Relaxed structures from a DFT study of the aqueous cleavage of the Si-O bond of Si(OH)F2-OSiH3 (a cluster model of SiO2) by HF2⁻; 3 further explicit waters

They can include metastable forms and fragments. Learned potentials proposed many of the starting structures.

The reactants' complex (4 F, 11 H, 5 O and 2 Si atoms, charge -1, singlet), relaxed in B3LYP-D4 in a continuum of water:
22
pbc="F F F"
O 2.09 1.145 -0.761
Si 2.201 -0.396 -0.364
F 2.505 -0.579 1.199
F 3.502 -0.984 -1.089
O 0.936 -1.306 -0.711
Si 0.015 -2.319 -1.637
F -2.164 -1.015 0.509
F -0.81 -0.823 2.337
O -2.049 1.087 -1.103
O 0.041 2.472 0
O 0.079 1.656 2.605
H 1.273 1.698 -0.477
H -0.592 -3.341 -0.761
H 0.9 -2.971 -2.632
H -1.023 -1.533 -2.337
H -1.483 -0.925 1.417
H -1.791 0.751 -1.975
H -2.103 0.282 -0.528
H -0.734 2.012 -0.41
H -0.003 2.242 0.963
H -0.523 2.118 3.207
H -0.269 0.73 2.55

The products' complex (4 F, 11 H, 5 O and 2 Si atoms, charge -1, singlet), relaxed in B3LYP-D4 in a continuum of water:
22
pbc="F F F"
O -0.459 -0.262 1.104
Si -0.345 -1.911 1.123
F -0.751 -2.778 2.45
F -1.93 -2.034 0.558
O -1.77 1.004 -0.796
Si -2.614 0.135 -1.924
F 1.274 -1.865 1.696
F 0.182 -2.752 -0.18
O 0.5 2.56 -1.155
O 3.41 -0.588 0.535
O 1.605 1.456 1.155
H 0.356 0.296 1.237
H -3.869 -0.421 -1.359
H -1.799 -0.975 -2.477
H -2.949 1.09 -3.007
H 0.272 3.499 -1.083
H 4.191 -0.656 1.104
H 2.354 0.878 0.888
H 2.74 -1.167 0.953
H -0.36 2.082 -1.108
H -1.343 0.502 -0.042
H 1.308 1.906 0.33

An intermediate (4 F, 11 H, 5 O and 2 Si atoms, charge -1, singlet), relaxed in B3LYP-D4 in a continuum of water:
22
pbc="F F F"
O -1.022 1.313 -0.653
Si 0.616 1.591 -0.552
F 0.382 2.421 0.905
F 1.29 2.95 -1.185
O 1.609 0.481 0.221
Si 2.526 -0.763 -0.379
F -2.565 -1.997 0.162
F 0.897 0.817 -2.063
O -1.993 -0.073 1.458
O -2.039 -0.696 -2.23
O 0.438 -0.335 2.65
H -1.701 0.554 0.744
H 3.218 -1.359 0.789
H 3.539 -0.273 -1.342
H 1.684 -1.803 -1.017
H -2.234 -1.269 -1.459
H -1.31 0.679 -1.354
H -2.308 -1.179 0.767
H -1.361 -1.174 -2.731
H 0.933 0.053 1.895
H 0.57 0.286 3.383
H -1.168 -0.225 1.99

An intermediate (4 F, 11 H, 5 O and 2 Si atoms, charge -1, singlet), relaxed in B3LYP-D4 in a continuum of water:
22
pbc="F F F"
O 0.453 -1.081 0.375
Si 0.383 -0.211 -1.33
F 0.482 -1.783 -2.011
F -1.302 -0.358 -1.282
O 0.29 1.299 -0.471
Si 1.493 2.283 0.046
F 2.084 -0.166 -1.287
F 0.345 0.501 -2.857
O -1.305 -0.249 2.168
O 0.324 -3.739 -0.123
O -2.068 1.929 0.7
H -2.83 1.725 0.137
H 2.337 2.788 -1.068
H 2.373 1.631 1.05
H 0.846 3.452 0.698
H -0.884 0.055 2.986
H 0.308 -3.401 -1.039
H -1.677 0.566 1.745
H 0.373 -2.07 0.338
H -0.204 -0.754 1.064
H -0.55 -4.138 0.013
H -1.272 1.721 0.147

An intermediate (4 F, 11 H, 5 O and 2 Si atoms, charge -1, singlet), relaxed in B3LYP-D4 in a continuum of water:
22
pbc="F F F"
O 0.089 -1.837 0.626
Si 0.671 -1.24 -0.932
F 2.297 -1.653 -0.549
F -0.939 -0.78 -1.394
O 0.926 0.376 -0.19
Si 2.381 1.003 0.264
F 0.423 -2.787 -1.625
F 1.212 -0.651 -2.444
O -1.635 -0.554 2.114
O -2.584 1.31 -1.315
O -1.071 1.533 0.785
H -1.741 1.593 0.026
H 2.978 0.298 1.426
H 2.11 2.405 0.68
H 3.363 1.034 -0.846
H -1.396 0.777 1.41
H -2.417 1.963 -2.012
H -1.304 -0.549 3.026
H -0.154 -2.77 0.564
H -0.968 -1.096 1.579
H -2.022 0.533 -1.54
H -0.22 1.092 0.345

An intermediate (4 F, 11 H, 5 O and 2 Si atoms, charge -1, singlet), relaxed in B3LYP-D4 in a continuum of water:
22
pbc="F F F"
O 1.473 0.95 0.351
Si 0.152 0.962 1.468
F -0.241 2.525 0.974
F 1.059 1.495 2.785
O -1.019 0.3 0.079
Si -2.695 0.184 0.21
F 0.45 -0.688 1.877
F -1.267 0.907 2.411
O 1.51 1.261 -2.307
O 1.36 -2.505 0.042
O 0.032 -0.999 -1.837
H -0.582 -0.212 -0.711
H -3.145 -0.253 -1.133
H -3.267 1.507 0.524
H -3.093 -0.83 1.208
H 1.018 -1.946 0.772
H 0.582 -1.621 -1.302
H 1.533 1.247 -1.311
H 2.058 0.19 0.471
H 2.437 1.229 -2.585
H 0.992 -3.387 0.202
H 0.654 -0.318 -2.188
